Relaxed point defects in Ag2InAlSe4 (I-4)

Each is one defect in a periodic cell, named by the atoms that it adds and removes. Nearby atoms may have rearranged, and its site needn't be the most stable one. Unless it was free, the lattice is the bulk crystal's, which may come from another functional.

Se in place of one Al atom (Ag12Al5In6Se25, charge +1), relaxed in r2SCAN+rVV10:
48
Lattice="-9.0763 3.0254 -5.6582 -3.0254 9.0763 5.6582 3.0254 9.0763 -5.6582" pbc="T T T"
Ag -6.081 15.131 -8.457
Ag -6.117 9.119 -8.435
Se -4.414 10.682 -7.164
Se -7.662 7.431 -7.144
Se -7.662 13.491 -7.124
In -6.069 12.034 -5.706
Ag -9.071 3.058 -5.643
In -6.093 6.043 -5.632
Ag -9.074 9.08 -5.639
Ag -3.042 9.069 -5.612
Se -7.572 16.684 -4.25
Se -4.666 7.629 -4.162
Se 1.404 7.685 -4.164
Se -1.35 10.472 -4.195
Se -4.532 13.567 -4.22
Se -7.461 4.448 -4.125
Se -7.441 10.491 -4.149
Ag -9.142 12.082 -2.87
Se -6.067 15.102 -2.877
Al -6.053 3.025 -2.835
Ag -3.028 6.057 -2.802
Al -6.051 9.058 -2.839
Al 0.007 9.073 -2.815
Ag -2.945 12.003 -2.796
Se -1.403 1.649 -1.504
Se -4.626 4.403 -1.503
Se -7.472 7.677 -1.497
Se -1.407 7.677 -1.498
Se -4.633 10.447 -1.504
Se -10.73 10.487 -1.511
Se -1.449 13.758 -1.528
Se -7.542 13.58 -1.409
Se -4.551 16.636 -1.445
In -9.065 9.132 -0.079
In -3.005 3.035 -0.015
Ag -6.038 6.035 -0.014
In -3.016 9.065 -0.021
Ag -0.043 12.134 -0.03
In -2.992 15.13 0.028
Ag -5.995 12.054 0.064
Se -1.636 4.629 1.499
Se -4.419 7.472 1.468
Se -7.702 10.676 1.49
Se -1.646 10.694 1.466
Se -4.409 13.548 1.505
Al -3.037 6.053 2.798
Ag -5.998 9.12 2.795
Al -3.021 12.106 2.812

Ag in place of one Se atom (Ag13Al6In6Se23, charge +1), relaxed in r2SCAN+rVV10:
48
Lattice="-9.0763 3.0254 -5.6582 -3.0254 9.0763 5.6582 3.0254 9.0763 -5.6582" pbc="T T T"
Ag -6.037 12.09 -11.272
Ag -5.997 9.048 -8.457
Al -3.098 12.052 -8.495
Ag -6.163 15.069 -8.491
Se -7.656 7.436 -7.147
Se -4.526 10.78 -7.094
Se -7.622 13.449 -7.044
In -6.05 6.034 -5.674
Ag -3.072 9.092 -5.737
Ag -9.007 9.138 -5.64
In 0.067 12.052 -5.63
In -5.786 12.402 -5.385
Se -7.516 16.504 -4.288
Se -7.448 4.465 -4.15
Se -4.635 7.634 -4.182
Se 1.41 7.597 -4.159
Se -1.294 10.351 -4.221
Se -7.32 10.574 -4.232
Ag -4.123 13.982 -3.889
Al -6.062 9.076 -2.895
Ag -9.114 12.008 -2.928
Al -6.21 15.133 -2.864
Ag -3.108 18.235 -2.788
Ag -3.122 6.031 -2.709
Al 0.082 9.014 -2.746
Ag -2.822 11.744 -2.686
Se -7.519 7.675 -1.581
Se -7.518 13.667 -1.551
Se -1.61 13.785 -1.644
Se -4.69 16.463 -1.594
Se -1.394 1.604 -1.501
Se -4.649 4.281 -1.457
Se -1.444 7.67 -1.475
Se -10.738 10.446 -1.519
Se -4.7 10.462 -1.472
Ag -5.743 6.28 -0.325
Ag -0.164 12.116 -0.186
In -9.098 9.071 -0.056
In -3.029 9.097 -0.001
Ag -6.079 12.141 0.041
In -3.116 15.143 0.041
Se -1.633 4.664 1.464
Se -4.47 7.53 1.527
Se -7.746 10.677 1.46
Se -1.64 10.701 1.481
Se -4.466 13.535 1.549
Al -3.057 6.047 2.774
Al -3.03 12.103 2.829

Ag in place of one Se atom (Ag13Al6In6Se23, charge +3), loosely relaxed in r2SCAN+rVV10:
48
Lattice="-9.0763 3.0254 -5.6582 -3.0254 9.0763 5.6582 3.0254 9.0763 -5.6582" pbc="T T T"
Ag -6.272 15.034 -8.558
Ag -6.045 8.909 -8.524
Al -3.066 12.087 -8.471
Se -4.26 10.394 -7.221
Se -7.625 7.445 -7.079
Se -7.731 13.367 -7.008
In -6.4 11.283 -6.185
Ag -5.652 14.795 -5.81
Ag -2.873 8.718 -5.589
Ag -8.941 9.209 -5.61
In -6.131 6.013 -5.535
Se -7.316 16.398 -4.377
Se -1.31 10.368 -4.265
Se 1.484 7.588 -4.162
Se -7.523 4.417 -4.067
Se -4.633 7.575 -4.094
Se -7.423 10.597 -3.954
Al 0.008 8.964 -2.896
Al -5.937 9.078 -2.826
Ag -9.167 12.218 -2.711
Ag -3.195 5.938 -2.549
Ag -2.634 11.686 -2.505
Al -6.377 15.583 -2.366
Se -1.55 13.833 -1.667
Se -4.405 16.551 -1.659
Se -7.589 7.789 -1.593
Se -1.397 1.699 -1.492
Se -1.41 7.637 -1.504
Se -10.747 10.528 -1.479
Se -4.641 10.507 -1.431
Se -7.451 13.772 -1.395
Se -4.82 4.319 -1.271
Ag -5.859 6.434 -0.284
Ag -0.318 12.263 -0.084
Ag -0.054 0.072 0.016
In -2.97 3.039 0.036
In -2.934 9.122 -0.023
In -9.044 9.301 -0.025
Ag -5.929 12.212 0.099
In -3.028 15.102 0.059
Se -1.588 4.7 1.451
Se -4.347 7.54 1.472
Se -1.624 10.74 1.525
Se -7.645 10.789 1.507
Se -4.435 13.64 1.634
Ag -5.898 9.25 2.675
Al -2.993 6.078 2.783
Al -3.012 12.159 2.855

Ag in place of one Se atom (Ag13Al6In6Se23, charge -1), relaxed in r2SCAN+rVV10:
48
Lattice="-9.0763 3.0254 -5.6582 -3.0254 9.0763 5.6582 3.0254 9.0763 -5.6582" pbc="T T T"
Ag -6.297 8.989 -8.603
Al -3.071 11.913 -8.597
Ag -6.304 14.963 -8.342
Se -4.454 10.453 -7.394
Se -7.743 7.396 -7.086
Se -7.567 13.233 -6.877
In -6.033 6 -5.69
In -6.114 18.087 -5.654
Ag -9.1 9.109 -5.599
In 0.047 11.961 -5.579
Ag -3.108 9.389 -5.383
In -5.455 11.967 -5.385
Ag -4.427 14.434 -4.603
Se 1.329 7.722 -4.215
Se -7.429 10.492 -4.17
Se -7.589 16.555 -4.221
Se -7.428 4.466 -4.093
Se -4.727 7.661 -4.148
Se -1.364 10.623 -3.882
Ag -3.608 12.234 -3.23
Ag -9.064 12.148 -2.885
Al -5.902 15.36 -2.876
Al -6.186 9.027 -2.817
Al -0.074 15.092 -2.84
Ag -3.219 18.118 -2.797
Ag -3.2 6.046 -2.705
Al 0.047 9.074 -2.695
Se -1.666 13.716 -1.671
Se -10.69 10.426 -1.559
Se -7.421 13.86 -1.627
Se -1.431 1.547 -1.524
Se -4.625 4.136 -1.513
Se -7.534 7.544 -1.474
Se -1.481 7.661 -1.478
Se -4.686 10.445 -1.543
Se -4.785 16.737 -1.217
Ag -5.378 6.352 -0.538
Ag -0.007 12.17 -0.303
Ag -5.992 12.256 -0.119
In -3 9.17 -0.007
Ag -12.001 12.094 0.021
In -3.099 15.181 -0.036
Se -7.636 10.686 1.301
Se -1.658 4.604 1.517
Se -4.418 7.567 1.519
Se -1.621 10.794 1.452
Se -4.456 13.588 1.547
Al -3.082 12.099 2.829

Ag in place of one Al atom (Ag13Al5In6Se24, charge -2), relaxed in r2SCAN+rVV10:
48
Lattice="-9.0763 3.0254 -5.6582 -3.0254 9.0763 5.6582 3.0254 9.0763 -5.6582" pbc="T T T"
Ag -6.02 12.1 -11.258
Ag -6.006 8.943 -8.539
Al -3.03 12.017 -8.491
Ag -6.154 15.169 -8.375
Se -4.424 10.605 -7.179
Se -7.643 7.418 -7.095
Se -7.672 13.457 -7.068
In -5.922 12.095 -5.678
In -6.207 18.156 -5.675
In -6.072 5.918 -5.625
Ag -9.058 9.105 -5.641
Ag -3.024 9.111 -5.503
Se -4.503 13.643 -4.316
Se -7.514 16.523 -4.301
Se -4.735 7.641 -4.155
Se -7.418 10.54 -4.186
Se 1.464 7.64 -4.07
Se -1.294 10.522 -4.114
Se -7.498 4.44 -4.017
Ag -2.992 6.078 -2.919
Ag -3.107 12.011 -2.911
Al -0.075 15.145 -2.876
Al -6.098 9.085 -2.837
Al 0.061 9.07 -2.803
Ag -9.09 12.131 -2.829
Ag -5.967 15.092 -2.757
Ag -2.949 18.149 -2.755
Se -4.558 4.355 -1.598
Se -10.758 10.509 -1.583
Se -1.545 13.785 -1.605
Se -1.345 1.657 -1.493
Se -7.519 7.744 -1.493
Se -1.422 7.696 -1.514
Se -4.674 10.465 -1.481
Se -7.56 13.601 -1.372
Se -4.547 16.701 -1.345
Ag -6.016 6.017 -0.164
Ag -0.101 12.214 -0.12
In -2.998 3.02 -0.028
In -3.03 9.1 -0.025
In -3.005 15.25 -0.009
Ag -6.081 12.078 0.116
Se -4.451 7.477 1.401
Se -1.627 10.708 1.445
Se -1.659 4.66 1.48
Se -7.728 10.583 1.502
Se -4.343 13.534 1.463
Al -2.978 12.133 2.817

Ag in place of one Al atom (Ag13Al5In6Se24, charge -1, atomic moments summing to 0.8 μB), relaxed in r2SCAN+rVV10:
48
Lattice="-9.0763 3.0254 -5.6582 -3.0254 9.0763 5.6582 3.0254 9.0763 -5.6582" pbc="T T T"
Ag -6.039 12.102 -11.271
Ag -5.979 8.967 -8.528
Al -3.039 12.032 -8.483
Ag -6.142 15.168 -8.4
Se -4.426 10.62 -7.154
Se -7.625 7.427 -7.113
Se -7.665 13.464 -7.083
In -5.949 12.098 -5.66
In -6.137 18.139 -5.684
In -6.09 5.942 -5.598
Ag -9.042 9.105 -5.649
Ag -2.997 9.079 -5.544
Se -4.526 13.686 -4.293
Se -7.542 16.503 -4.332
Se -4.713 7.645 -4.161
Se -7.429 10.547 -4.163
Se 1.463 7.637 -4.073
Se -1.316 10.516 -4.13
Se -7.508 4.431 -4.029
Ag -2.992 6.064 -2.913
Ag -3.088 12.054 -2.898
Al -6.077 9.092 -2.846
Al 0.048 9.069 -2.802
Ag -9.132 12.121 -2.799
Ag -6.044 15.115 -2.766
Se -4.566 4.364 -1.588
Se -1.524 13.786 -1.579
Se -1.35 1.66 -1.49
Se -7.486 7.721 -1.504
Se -1.421 7.684 -1.515
Se -10.745 10.477 -1.537
Se -4.657 10.481 -1.489
Se -7.593 13.61 -1.374
Se -4.528 16.675 -1.396
Ag -5.999 6.02 -0.14
Ag -0.135 12.162 -0.129
In -3 3.024 -0.026
In -3.025 9.085 -0.027
In -3.014 15.24 0.013
Ag -6.093 12.078 0.082
Se -4.438 7.481 1.428
Se -1.644 4.657 1.473
Se -7.722 10.603 1.502
Se -1.631 10.692 1.463
Se -4.357 13.519 1.454
Al -3.07 6.062 2.783
Al -2.983 12.134 2.825
Ag -5.975 9.098 2.881

Ag in place of one In atom (Ag13Al6In5Se24, charge -2), relaxed in r2SCAN+rVV10:
48
Lattice="-9.0763 3.0254 -5.6582 -3.0254 9.0763 5.6582 3.0254 9.0763 -5.6582" pbc="T T T"
Ag -6.059 12.118 -11.268
Ag -6.03 9.079 -8.488
Al -3.027 12.019 -8.519
Ag -6.1 15.091 -8.467
Se -7.674 7.449 -7.155
Se -4.465 10.738 -7.241
Se -7.671 13.469 -7.179
In -6.037 6.061 -5.676
Ag -3.14 9.141 -5.722
Ag -6.042 12.095 -5.661
In -0.056 12.105 -5.653
Ag -9.033 15.064 -5.687
In -6.038 18.107 -5.669
Ag -9.047 9.119 -5.595
Ag -3.027 15.066 -5.558
Se -7.402 4.456 -4.171
Se -4.681 7.662 -4.157
Se -1.452 10.485 -4.201
Se -7.42 16.52 -4.166
Se 1.357 7.669 -4.147
Se -7.426 10.488 -4.136
Se -4.662 13.682 -4.129
Al -5.967 15.112 -2.864
Ag -3.043 6.063 -2.816
Al -6.138 9.063 -2.841
Al -0.01 9.155 -2.825
Ag -9.045 12.055 -2.831
Ag -3.033 12.134 -2.825
Al 0.001 15.121 -2.815
Ag -3.052 18.142 -2.822
Se -1.437 1.649 -1.489
Se -4.649 4.399 -1.53
Se -7.459 7.61 -1.468
Se -1.412 7.691 -1.51
Se -4.628 10.419 -1.514
Se -10.696 10.455 -1.462
Se -1.402 13.745 -1.461
Se -7.47 13.774 -1.529
Se -4.658 16.549 -1.45
Ag -6.006 12.14 -0.072
In -3.011 9.075 -0.014
In -3.019 15.162 -0.017
Se -7.636 10.683 1.41
Se -1.664 4.636 1.476
Se -4.393 7.479 1.508
Se -1.641 10.677 1.516
Se -4.403 13.536 1.488
Al -3.032 12.104 2.829

Ag in place of one In atom (Ag13Al6In5Se24, charge -1, atomic moments summing to 0.8 μB), relaxed in r2SCAN+rVV10:
48
Lattice="-9.0763 3.0254 -5.6582 -3.0254 9.0763 5.6582 3.0254 9.0763 -5.6582" pbc="T T T"
Ag -6.052 12.125 -11.274
Ag -6.002 9.051 -8.504
Ag -6.119 15.092 -8.462
Se -4.494 10.772 -7.257
Se -7.668 7.46 -7.16
Se -7.661 13.43 -7.172
In -6.039 6.075 -5.672
Ag -3.144 9.178 -5.748
In -0.038 12.098 -5.665
Ag -9.023 15.072 -5.707
Ag -9.053 9.105 -5.595
Ag -6.034 12.101 -5.628
Ag -3.037 15.084 -5.584
Se -7.41 4.473 -4.169
Se -4.667 7.686 -4.171
Se 1.382 7.653 -4.152
Se -1.438 10.488 -4.185
Se -7.404 16.507 -4.174
Se -7.448 10.504 -4.137
Se -4.661 13.704 -4.129
Al -6.043 2.976 -2.875
Ag -3.059 6.063 -2.824
Al -6.116 9.081 -2.847
Al -0.017 9.099 -2.836
Ag -9.07 12.054 -2.818
Ag -3.048 12.127 -2.837
Al -5.986 15.111 -2.818
Al 0.002 15.112 -2.814
Ag -3.037 18.138 -2.829
Se -1.428 1.642 -1.496
Se -4.649 4.404 -1.515
Se -7.46 7.623 -1.49
Se -1.421 7.672 -1.504
Se -10.703 10.445 -1.457
Se -4.626 10.431 -1.505
Se -1.421 13.722 -1.477
Se -7.482 13.76 -1.512
Se -4.651 16.562 -1.443
Ag -6.013 12.133 -0.055
In -9.053 9.043 -0.015
In -3.007 9.074 -0.006
In -3.027 15.148 0.001
Se -7.642 10.677 1.432
Se -1.655 4.619 1.489
Se -4.391 7.465 1.502
Se -1.629 10.684 1.507
Se -4.413 13.532 1.497
Al -3.026 12.106 2.829

Al in place of one Se atom (Ag12Al7In6Se23, charge +1), relaxed in r2SCAN+rVV10:
48
Lattice="-9.0763 3.0254 -5.6582 -3.0254 9.0763 5.6582 3.0254 9.0763 -5.6582" pbc="T T T"
Ag -6.034 12.11 -11.287
Ag -6.113 8.769 -8.701
Al -3.08 11.987 -8.566
Ag -6.155 15.013 -8.413
Se -4.549 10.531 -7.42
Se -7.699 7.424 -7.122
Se -7.663 13.394 -7.02
In -6.036 6.027 -5.69
In -5.728 12.073 -5.667
In 0.062 12.054 -5.608
Ag -3.279 9.324 -5.52
Se -7.363 10.501 -4.252
Se -7.32 16.426 -4.31
Se -7.429 4.461 -4.154
Se -4.654 7.592 -4.128
Se 1.432 7.632 -4.131
Se -1.334 10.438 -4.137
Al -4.339 13.803 -4.109
Al -6.088 9.042 -2.893
Ag -9.018 12.07 -2.925
Al 0.047 9.018 -2.75
Ag -3.114 18.178 -2.8
Ag -3.137 5.928 -2.697
Ag -2.906 11.996 -2.734
Al -5.898 15.36 -2.682
Se -7.439 13.831 -1.638
Se -1.426 1.607 -1.502
Se -7.49 7.637 -1.516
Se -1.491 7.652 -1.507
Se -10.681 10.494 -1.53
Se -4.69 10.501 -1.546
Se -1.543 13.83 -1.538
Se -4.73 4.247 -1.409
Se -4.687 16.786 -1.242
Ag -5.845 6.156 -0.131
Ag -0.1 12.134 -0.101
Ag -6.07 12.241 -0.093
Ag -0.021 6.094 0.02
In -9.062 9.114 -0.045
In -3.029 9.135 -0.039
In -3.116 15.217 0.08
Se -7.63 10.719 1.397
Se -1.626 4.629 1.525
Se -4.435 7.544 1.529
Se -1.647 10.701 1.493
Se -4.461 13.532 1.527
Al -3.021 6.074 2.801
Al -3.053 12.097 2.837

Al in place of one Se atom (Ag12Al7In6Se23, charge +3), loosely relaxed in r2SCAN+rVV10:
48
Lattice="-9.0763 3.0254 -5.6582 -3.0254 9.0763 5.6582 3.0254 9.0763 -5.6582" pbc="T T T"
Ag -6.001 9.062 -8.634
Al -3.006 11.968 -8.491
Ag -6.303 15.029 -8.403
Se -4.374 10.533 -7.176
Se -7.551 7.48 -7.134
Se -7.549 13.322 -6.906
In -5.485 12.278 -5.609
Ag -9.045 21.109 -5.598
Ag -2.784 9.211 -5.498
In 0.112 11.996 -5.548
In -6.274 6.075 -5.41
Se -7.436 16.471 -4.366
Se -4.578 7.608 -4.219
Se 1.363 7.641 -4.151
Se -7.334 10.549 -4.083
Se -7.516 4.364 -4.019
Se -1.354 10.639 -3.895
Ag -3.498 12.596 -3.581
Ag -9.431 11.981 -2.984
Al -0.091 15.095 -2.882
Al -6.064 8.888 -2.847
Al -5.917 12.053 -2.788
Al 0.057 9.057 -2.722
Ag -3.23 5.994 -2.569
Al -6.241 15.585 -2.6
Se -1.728 13.697 -1.775
Se -7.328 13.675 -1.683
Se -4.563 10.429 -1.641
Se -7.492 7.528 -1.524
Se -1.498 7.711 -1.485
Se -10.777 10.372 -1.472
Se -4.52 16.644 -1.513
Se -1.32 1.615 -1.442
Se -4.66 4.178 -1.362
Ag -0.076 12.197 -0.452
Ag -5.625 6.239 -0.262
Ag -0.066 6.045 -0.107
In -9.014 9.074 -0.097
In -3.036 15.097 0.022
Ag -5.825 12.131 0.072
In -2.827 9.128 0.194
Se -7.662 10.739 1.334
Se -1.608 4.677 1.504
Se -4.432 7.616 1.539
Se -1.539 10.932 1.458
Se -4.45 13.637 1.641
Ag -6.054 9.33 2.793
Al -3.026 12.169 2.895

Al in place of one Se atom (Ag12Al7In6Se23, charge -1), relaxed in r2SCAN+rVV10:
48
Lattice="-9.0763 3.0254 -5.6582 -3.0254 9.0763 5.6582 3.0254 9.0763 -5.6582" pbc="T T T"
Ag -6.144 9.032 -8.499
Al -3.042 12.029 -8.518
Ag -6.015 15.227 -8.248
Se -4.566 10.734 -7.259
Se -7.737 7.427 -7.146
Se -7.675 13.448 -7.147
In -6.04 18.084 -5.668
In -6.182 6.034 -5.588
Ag -3.326 9.266 -5.563
In -6.012 12.162 -5.484
Ag -2.556 14.427 -5.228
Se -1.299 10.386 -4.293
Se 1.394 7.646 -4.191
Se -7.536 10.368 -4.171
Se -7.494 16.575 -4.154
Se -7.52 4.451 -4.054
Se -4.765 7.639 -4.122
Al -4.616 13.784 -3.981
Ag -2.675 12.35 -3.342
Ag -2.951 6.12 -2.955
Al -6.138 9.058 -2.768
Al 0.039 9.067 -2.836
Ag -9.025 12.108 -2.849
Ag -3.1 18.085 -2.836
Al -6.11 15.263 -2.676
Se -4.543 10.601 -1.767
Se -4.476 4.336 -1.688
Se -1.377 1.568 -1.575
Se -1.444 7.721 -1.523
Se -10.635 10.454 -1.509
Se -1.41 13.826 -1.467
Se -7.573 13.811 -1.425
Se -4.761 16.725 -1.299
Se -7.273 7.578 -1.229
In -2.951 2.98 -0.065
In -3.067 9.199 -0.118
Ag -6.02 12.055 -0.149
Ag 0.008 12.119 -0.059
Ag -0.134 6.006 -0.011
Ag -12.052 12.094 0.003
In -3.09 15.205 -0.039
Se -4.395 7.526 1.414
Se -7.679 10.683 1.412
Se -4.413 13.49 1.408
Se -1.617 10.682 1.451
Se -1.663 4.573 1.554
Al -3.029 6.109 2.804
Al -3.025 12.088 2.767

Al in place of one Se atom (Ag12Al7In6Se23, charge -3), loosely relaxed in r2SCAN+rVV10:
48
Lattice="-9.0763 3.0254 -5.6582 -3.0254 9.0763 5.6582 3.0254 9.0763 -5.6582" pbc="T T T"
Ag -6.234 8.954 -8.395
Ag -6.326 15.092 -8.438
Se -4.383 10.581 -7.298
Se -7.444 13.218 -7.053
Se -7.811 7.438 -6.95
Ag -4.185 14.653 -6.351
Ag -8.66 15.102 -5.78
In -6.029 6.06 -5.639
Ag -8.982 9.447 -5.51
In -5.183 12.273 -5.4
Ag -3.109 9.388 -5.325
Se -2.189 15.738 -4.295
Se -7.432 4.429 -4.153
Se 1.489 7.652 -4.201
Se -7.122 10.768 -4.198
Se -4.703 7.676 -4.083
Se -1.175 10.594 -4.052
Se -7.408 16.668 -4.077
Al -3.981 14.069 -3.78
Ag -3.413 11.772 -3.049
Ag -9.073 12.196 -2.995
Al -0.27 15.074 -2.977
Ag -3.095 17.908 -2.98
Al -5.992 2.909 -2.93
Al 0.122 9.037 -2.778
Al -6.012 9.224 -2.767
Ag -3.007 6.071 -2.735
Al -5.881 15.317 -2.731
Se -1.475 1.584 -1.706
Se -7.717 7.908 -1.722
Se -10.826 10.51 -1.742
Se -4.711 4.379 -1.549
Se -1.411 7.761 -1.523
Se -7.434 13.849 -1.53
Se -1.33 13.643 -1.369
Se -4.496 10.189 -1.242
Se -4.688 16.743 -1.149
Ag -5.871 12.166 -0.229
In -2.99 3.033 -0.121
In -9.257 9.214 -0.072
In -2.97 15.138 -0.021
In -2.962 8.644 0.643
Se -7.6 10.687 1.316
Se -1.676 4.726 1.369
Se -1.522 10.913 1.378
Se -4.393 13.566 1.507
Al -2.954 12.121 2.78
Ag -3.016 9.144 5.56

Al in place of one Se atom (Ag12Al7In6Se23, charge +2, atomic moments summing to 0.6 μB), relaxed in r2SCAN+rVV10:
48
Lattice="-9.0763 3.0254 -5.6582 -3.0254 9.0763 5.6582 3.0254 9.0763 -5.6582" pbc="T T T"
Ag -5.881 8.975 -8.505
Al -2.918 11.943 -8.524
Ag -6.118 14.97 -8.421
Se -7.619 7.468 -7.111
Se -4.383 10.684 -7.142
Se -7.606 13.436 -6.924
In -5.207 12.868 -5.887
Ag -3.11 14.915 -5.841
In -6.069 18.096 -5.722
Ag -2.874 9.284 -5.502
In 0.033 11.981 -5.548
In -6.218 6.078 -5.448
Se -7.397 16.376 -4.269
Se -4.585 7.635 -4.194
Se -7.049 10.746 -4.18
Se -7.445 4.296 -4.101
Se 1.452 7.574 -4.079
Se -1.363 10.608 -3.88
Ag -3.948 13.691 -3.42
Ag -9.169 11.872 -2.988
Al -0.09 15.044 -2.889
Al -5.981 9.02 -2.835
Al 0.121 9.092 -2.768
Ag -2.97 18.06 -2.837
Ag -3.019 6.047 -2.748
Al -5.93 12.229 -2.67
Al -6.051 15.175 -2.706
Se -1.739 13.684 -1.756
Se -7.476 7.646 -1.576
Se -4.481 10.487 -1.625
Se -1.422 1.579 -1.482
Se -4.541 4.28 -1.509
Se -1.414 7.737 -1.474
Se -10.771 10.377 -1.52
Se -7.559 13.731 -1.481
Se -4.659 16.577 -1.413
Ag -0.205 12.172 -0.205
Ag -0.144 5.994 -0.075
Ag -5.968 12.051 -0.005
In -3.008 15.132 0.039
Ag -0.034 18.089 0.015
In -2.937 9.067 0.129
Se -4.49 7.371 1.35
Se -7.611 10.567 1.404
Se -1.601 4.585 1.54
Se -1.594 10.739 1.547
Se -4.415 13.518 1.534
Al -3.041 12.101 2.906

Al in place of one Se atom (Ag12Al7In6Se23, charge -2, atomic moments summing to 0.5 μB), loosely relaxed in r2SCAN+rVV10:
48
Lattice="-9.0763 3.0254 -5.6582 -3.0254 9.0763 5.6582 3.0254 9.0763 -5.6582" pbc="T T T"
Ag -6.088 15.063 -8.527
Ag -6.173 8.848 -8.389
Se -4.432 10.631 -7.33
Se -7.493 13.388 -7.109
Se -7.855 7.506 -6.9
Ag -3.834 14.571 -6.425
In -6.032 6.112 -5.671
In -5.428 12.409 -5.605
Ag -8.776 15.077 -5.619
Ag -9.123 9.476 -5.454
Ag -3.185 9.42 -5.383
Se -7.154 10.768 -4.269
Se -2.161 15.678 -4.27
Se -7.377 4.389 -4.232
Se 1.504 7.61 -4.126
Se -4.683 7.677 -4.079
Se -1.165 10.518 -4.142
Se -7.333 16.613 -4.075
Al -3.989 14.024 -3.826
Al -5.971 2.871 -2.976
Ag -9.114 12.028 -2.995
Ag -3.01 17.9 -2.972
Ag -3.066 11.87 -2.931
Al -0.299 14.925 -2.897
Al 0.121 9.025 -2.753
Al -6.018 9.251 -2.839
Ag -2.886 6.183 -2.736
Al -5.847 15.276 -2.656
Se -1.458 1.575 -1.679
Se -4.599 4.35 -1.679
Se -7.597 7.857 -1.672
Se -10.899 10.424 -1.707
Se -7.501 13.857 -1.577
Se -1.465 7.904 -1.427
Se -4.574 10.436 -1.389
Se -1.431 13.558 -1.295
Se -4.669 16.76 -1.145
In -2.964 3.031 -0.123
In -9.241 9.143 -0.113
Ag -6.022 12.246 -0.141
In -3.01 15.16 0.045
In -3.261 8.876 0.544
Se -7.6 10.614 1.295
Se -1.678 4.672 1.434
Se -1.533 10.852 1.503
Se -4.408 13.549 1.536
Al -2.949 12.141 2.839
Ag -3.061 9.111 5.594

Al in place of one Ag atom (Ag11Al7In6Se24, charge +2), relaxed in r2SCAN+rVV10:
48
Lattice="-9.0763 3.0254 -5.6582 -3.0254 9.0763 5.6582 3.0254 9.0763 -5.6582" pbc="T T T"
Ag -6.082 9.096 -8.516
Al -3.055 12.001 -8.468
Se -7.68 7.474 -7.17
Se -7.62 13.517 -7.165
Se -4.483 10.671 -7.122
In -6.041 6.081 -5.755
Ag -3.093 9.01 -5.605
In -6.065 12.108 -5.627
In -0.071 12.148 -5.593
Ag -9.047 15.114 -5.638
In -6.01 18.129 -5.576
Se -7.532 4.321 -4.292
Se 1.488 7.769 -4.31
Se -1.423 10.478 -4.184
Se -4.651 13.723 -4.177
Se -4.737 7.594 -4.122
Se -7.48 10.518 -4.139
Se -7.454 16.55 -4.138
Ag -9.087 6.045 -2.891
Al -0.086 15.16 -2.86
Ag -3.028 6.046 -2.833
Al -6.098 9.081 -2.828
Al 0.031 9.155 -2.845
Ag -9.086 12.107 -2.765
Ag -3.058 12.095 -2.835
Al -6.044 15.115 -2.832
Ag -3.006 18.14 -2.767
Se -1.358 7.676 -1.59
Se -4.654 4.392 -1.549
Se -7.544 7.686 -1.525
Se -4.644 10.45 -1.509
Se -7.443 13.713 -1.476
Se -1.395 13.699 -1.516
Se -4.643 16.518 -1.469
Se -1.303 1.564 -1.368
Se -10.805 10.559 -1.369
In -2.99 9.054 -0.09
In -3.032 15.063 -0.078
Ag -6.058 6.063 -0.031
Ag -0.008 6.093 0.013
Ag -5.977 12.116 0.027
Se -4.433 7.515 1.449
Se -1.651 4.688 1.501
Se -1.601 10.625 1.462
Se -7.637 10.686 1.514
Se -4.358 13.517 1.544
Al -2.929 12.064 2.79
Al -3.027 9.082 5.649

In in place of one Se atom (Ag12Al6In7Se23, charge +1), relaxed in r2SCAN+rVV10:
48
Lattice="-9.0763 3.0254 -5.6582 -3.0254 9.0763 5.6582 3.0254 9.0763 -5.6582" pbc="T T T"
Ag -6.066 12.108 -11.277
Ag -6.154 8.682 -8.768
Al -3.093 11.98 -8.598
Ag -6.17 14.997 -8.417
Se -4.583 10.49 -7.521
Se -7.733 7.448 -7.108
Se -7.725 13.399 -7.057
In -5.781 12.033 -5.784
In -6.071 6.054 -5.679
Ag -3.341 9.37 -5.562
In 0.064 12.055 -5.616
Se -7.318 16.414 -4.368
Se -7.394 10.538 -4.26
Se -7.448 4.466 -4.16
Se -1.349 10.414 -4.193
In -4.386 13.868 -4.152
Se -4.673 7.627 -4.143
Se 1.417 7.618 -4.131
Al -6.109 9.08 -2.913
Ag -9.055 12.105 -2.935
Al 0.006 9.007 -2.782
Ag -3.14 18.209 -2.826
Ag -2.801 11.897 -2.652
Ag -3.224 5.971 -2.641
Al -5.977 15.449 -2.628
Se -7.511 7.662 -1.561
Se -7.469 13.865 -1.629
Se -1.574 13.875 -1.559
Se -1.431 1.61 -1.513
Se -1.522 7.665 -1.502
Se -10.694 10.518 -1.537
Se -4.712 10.524 -1.544
Se -4.754 4.207 -1.411
Se -4.696 16.835 -1.231
Ag -5.687 6.298 -0.312
Ag -0.15 12.167 -0.154
In -9.062 9.135 -0.07
Ag -6.044 12.301 -0.099
Ag -0.06 6.115 0.043
In -3.04 9.175 -0.04
In -3.146 15.224 0.076
Se -7.628 10.745 1.356
Se -1.649 4.632 1.533
Se -4.437 7.583 1.522
Se -1.658 10.75 1.481
Se -4.495 13.581 1.563
Al -3.036 6.102 2.791
Al -3.074 12.124 2.835
